Relaxed crystal structures

LaAsTe (Pnma), relaxed in r2SCAN+D4:
{"group": "Pnma", "cell": {"a": 7.914, "b": 4.182, "c": 10.358}, "sites": [["La", "4c", 0.2235, 0.25, 0.1558], ["As", "4c", 0.0875, 0.25, 0.4615], ["Te", "4c", 0.0916, 0.25, 0.8489]]}

SbAs3Te6 (P21/m), relaxed in r2SCAN+D4:
{"group": "P2_1/m", "cell": {"a": 12.132, "b": 4.082, "c": 13.3, "beta": 106.39}, "sites": [["Sb", "2e", 0.1631, 0.25, 0.465], ["As", "2e", 0.3638, 0.25, 0.9467], ["As", "2e", 0.5819, 0.25, 0.6294], ["As", "2e", 0.9147, 0.25, 0.1552], ["Te", "2e", -0.0007, 0.25, 0.6374], ["Te", "2e", 0.1358, 0.25, 0.9853], ["Te", "2e", 0.2573, 0.25, 0.2881], ["Te", "2e", 0.5713, 0.25, 0.8978], ["Te", "2e", 0.6131, 0.25, 0.4424], ["Te", "2e", 0.7254, 0.25, 0.2126]]}

SbAs3Te6 (Cm), relaxed in r2SCAN+D4:
{"group": "Cm", "cell": {"a": 14.764, "b": 4.087, "c": 10.227, "beta": 95.55}, "sites": [["Sb", "2a", 0.205, 0, 0.145], ["As", "2a", 0.8007, 0, 0.8614], ["As", "2a", 0.6222, 0, 0.4525], ["As", "2a", 0.3817, 0, 0.5702], ["Te", "2a", 0.0342, 0, 0.3121], ["Te", "2a", 0.9634, 0, 0.7191], ["Te", "2a", 0.7832, 0, 0.3577], ["Te", "2a", 0.2252, 0, 0.6741], ["Te", "2a", 0.3788, 0, 0.0306], ["Te", "2a", 0.6283, 0, 0.957]]}

ZrAsTe (Immm), relaxed in r2SCAN+D4:
{"group": "Immm", "cell": {"a": 3.758, "b": 5.674, "c": 13.425}, "sites": [["Zr", "4i", 0, 0, 0.3751], ["As", "4g", 0, 0.282, 0], ["Te", "4j", 0.5, 0, 0.2042]]}

TiAsTe (Immm), relaxed in r2SCAN+D4:
{"group": "Immm", "cell": {"a": 3.581, "b": 5.248, "c": 12.803}, "sites": [["Ti", "4i", 0, 0, 0.3823], ["As", "4g", 0, 0.2462, 0], ["Te", "4j", 0.5, 0, 0.2104]]}
